Relaxed point defects in Hf2TaC3 (Pnma)

Each is one defect in a periodic cell, named by the atoms that it adds and removes. Nearby atoms may have rearranged, and its site needn't be the most stable one. Unless it was free, the lattice is the bulk crystal's, which may come from another functional.

One interstitial Ga atom (C48GaHf32Ta16), relaxed in r2SCAN with the lattice free:
97
Lattice="6.4756 9.2185 -0.0186 -6.5149 9.2463 -0.0249 -6.4906 -0.0092 9.7466" pbc="T T T"
C 2.469 5.743 0.727
C -4.065 5.768 0.75
Hf -0.853 8.071 0.736
C -4.075 10.382 0.731
C -0.876 10.381 0.73
C 2.436 10.359 0.747
Ta -4.098 12.651 0.744
C -0.882 14.983 0.746
C -0.856 1.129 0.762
Hf -0.834 3.449 0.788
C -0.843 5.754 0.755
Ta -4.096 8.078 0.797
Ta 2.418 8.1 0.772
Ta 2.408 12.644 0.797
Hf -0.855 12.673 0.766
Hf -0.866 17.293 0.757
Hf 0.922 5.735 2.219
Hf -2.556 5.765 2.317
C -2.503 8.103 2.348
C -2.445 3.444 2.415
C 4.024 8.05 2.401
C -5.72 8.067 2.397
C 0.793 8.089 2.359
Hf -5.72 10.374 2.365
Hf -2.512 10.418 2.358
Hf 0.784 10.388 2.36
Hf 4.017 10.353 2.406
C -5.705 12.666 2.375
C -2.467 12.683 2.378
C 0.782 12.678 2.392
Hf -2.457 14.982 2.397
Hf 0.748 14.977 2.388
Ta -0.968 8.34 3.855
Ta -0.83 3.27 4.022
Hf -4.07 3.454 4.043
Hf 2.41 8.036 3.998
Ta -7.32 8.093 4.01
Hf -4.114 8.066 4.03
C -7.315 10.335 4.037
C -4.132 10.369 4.036
C 2.378 10.362 4.04
C -0.842 10.469 4.007
Hf -4.086 12.657 4
Ta -0.831 12.662 4.014
C -4.083 14.941 4.034
C -0.822 14.984 4.033
C -4.119 5.757 4.057
Ga -0.737 5.813 4.092
C 0.233 7.149 5.132
C -5.732 3.477 5.63
C -5.748 8.047 5.623
C -8.944 8.064 5.621
C -2.469 8.084 5.633
C 0.739 8.315 5.612
Hf -8.964 10.366 5.643
Ta -5.721 10.358 5.646
Hf -2.471 10.373 5.646
C -2.419 12.654 5.622
Hf -2.443 14.966 5.625
C -2.432 3.419 5.656
Ta -5.739 5.749 5.653
Ta 0.804 10.437 5.673
C -5.716 12.563 5.652
Hf -2.59 5.734 5.781
Ta -5.515 14.644 5.882
C -4.075 1.124 7.288
Hf -4.071 3.418 7.291
C -4.092 5.738 7.302
C -7.324 5.752 7.279
Hf -0.858 8.037 7.307
Hf -10.525 8.088 7.316
Hf -7.321 8.061 7.272
Hf -4.092 8.073 7.269
C -7.338 10.35 7.269
C -4.082 10.344 7.28
C -0.843 10.357 7.278
Hf -7.35 12.639 7.299
Hf -4.02 12.581 7.325
Hf -0.831 12.655 7.283
C -7.337 14.932 7.309
C -4.043 14.943 7.317
Hf -5.692 1.123 8.917
C -5.659 3.429 8.932
Ta -8.915 5.745 8.883
Hf -5.7 5.744 8.876
Ta -2.44 5.715 8.918
C -8.982 8.058 8.91
C -5.672 8.055 8.912
C -2.474 8.051 8.922
Ta -2.442 10.346 8.903
Ta -8.959 10.377 8.877
Hf -5.705 10.357 8.896
C -5.675 12.642 8.935
C -2.473 12.648 8.93
C -8.987 12.665 8.917
Hf -5.711 14.962 8.924
C -5.707 17.281 8.875
